Relaxed surfaces of Pt3In7 (Im-3m)

Miller indices refer to the conventional cell with roughly a = 9.4 Å. A slab's termination, or an adsorbate's site, needn't be the most stable one. Unless it was free, the lattice is the bulk crystal's, which may come from another functional.

A (110) slab (28 In and 12 Pt atoms), relaxed in RPBE:
40
Lattice="8.3998 0 0 -2.7999 7.9194 0 0 0 28.0569" pbc="T T F"
In 4.2 0 7.397
In 1.821 2.705 8.298
In 3.779 5.214 8.298
Pt 4.578 2.5 8.392
Pt 1.022 5.419 8.392
In 6.97 1.189 8.893
In -1.37 6.731 8.893
Pt 0.843 1.224 10.567
In 5.542 3.942 10.589
In 0.058 3.978 10.589
Pt 4.756 6.695 10.567
In 3.626 1.342 10.701
In 1.974 6.577 10.701
In 7 0.993 12.308
In -1.401 6.927 12.308
In 1.856 2.688 12.846
In 3.744 5.231 12.846
Pt 4.719 2.594 12.973
Pt 0.881 5.326 12.973
In 4.2 0 14.042
In -1.4 3.96 14.015
Pt 6.481 1.366 15.084
Pt -0.881 6.553 15.084
In 0.944 1.271 15.211
In 4.656 6.648 15.211
In 4.199 2.967 15.748
In 1.401 4.953 15.748
In -0.826 2.617 17.356
In 6.426 5.302 17.356
In 5.658 0.018 17.468
Pt 1.956 2.735 17.49
Pt 3.643 5.184 17.49
In -0.058 7.902 17.468
In 4.23 2.771 19.164
In 1.37 5.149 19.164
Pt 6.622 1.459 19.665
Pt -1.022 6.46 19.665
In 0.979 1.254 19.759
In 4.621 6.665 19.759
In -1.4 3.96 20.66

A (110) slab with CH3 added as an adsorbate (1 C, 3 H, 28 In and 12 Pt atoms), relaxed in RPBE with the first 21 atoms held:
44
Lattice="8.3998 0 0 -2.7999 7.9194 0 0 0 28.0569" pbc="T T F"
In 4.2 0 6.147
In 1.821 2.705 7.048
In 3.779 5.214 7.048
Pt 4.578 2.5 7.142
Pt 1.022 5.419 7.142
In 6.97 1.189 7.643
In -1.37 6.731 7.643
Pt 0.843 1.224 9.317
In 5.542 3.942 9.339
In 0.058 3.978 9.339
Pt 4.756 6.695 9.317
In 3.626 1.342 9.451
In 1.974 6.577 9.451
In 7 0.993 11.058
In -1.401 6.927 11.058
In 1.856 2.688 11.596
In 3.744 5.231 11.596
Pt 4.719 2.594 11.723
Pt 0.881 5.326 11.723
In 4.2 0 12.792
In -1.4 3.96 12.765
Pt -0.88 6.552 13.848
In 0.958 1.267 13.94
Pt 6.483 1.367 13.852
In 4.653 6.653 13.963
In 4.182 2.968 14.473
In 1.393 4.939 14.497
In -0.777 2.546 16.126
In 6.438 5.218 16.06
Pt 1.96 2.706 16.248
Pt 3.649 5.199 16.229
In 2.772 7.913 16.183
In -0.15 7.905 16.264
In 4.277 2.787 17.791
In 1.355 5.087 17.846
Pt 6.6 1.432 18.38
Pt -1.022 6.358 18.388
In 4.682 6.724 18.368
In 1.001 1.264 18.687
In 6.96 3.903 19.435
H 2.955 1.321 20.708
C 1.949 1.753 20.653
H 2.002 2.841 20.791
H 1.318 1.317 21.438

A (110) slab with CH3 added as an adsorbate (1 C, 3 H, 28 In and 12 Pt atoms), relaxed in RPBE with the first 21 atoms held:
44
Lattice="8.3998 0 0 -2.7999 7.9194 0 0 0 28.0569" pbc="T T F"
In 4.2 0 6.147
In 1.821 2.705 7.048
In 3.779 5.214 7.048
Pt 4.578 2.5 7.142
Pt 1.022 5.419 7.142
In 6.97 1.189 7.643
In -1.37 6.731 7.643
Pt 0.843 1.224 9.317
In 5.542 3.942 9.339
In 0.058 3.978 9.339
Pt 4.756 6.695 9.317
In 3.626 1.342 9.451
In 1.974 6.577 9.451
In 7 0.993 11.058
In -1.401 6.927 11.058
In 1.856 2.688 11.596
In 3.744 5.231 11.596
Pt 4.719 2.594 11.723
Pt 0.881 5.326 11.723
In 4.2 0 12.792
In -1.4 3.96 12.765
Pt 6.473 1.351 13.823
Pt -0.877 6.551 13.837
In 0.934 1.266 13.966
In 4.678 6.631 13.973
In 4.207 2.983 14.492
In 1.404 4.962 14.489
In -0.884 2.728 16.035
In 5.672 0.024 16.208
Pt 1.941 2.74 16.225
Pt 3.649 5.206 16.237
In -0.048 7.912 16.223
In 6.468 5.446 16.252
In 4.258 2.832 17.822
In 1.336 5.16 17.853
In 0.92 1.298 18.393
Pt 6.605 1.498 18.377
In 4.652 6.692 18.521
Pt -0.889 6.632 18.691
In 6.976 4.02 19.357
H 3.481 0.14 20.427
C -0.09 7.293 20.584
H 0.37 6.443 21.103
H -0.881 7.703 21.226
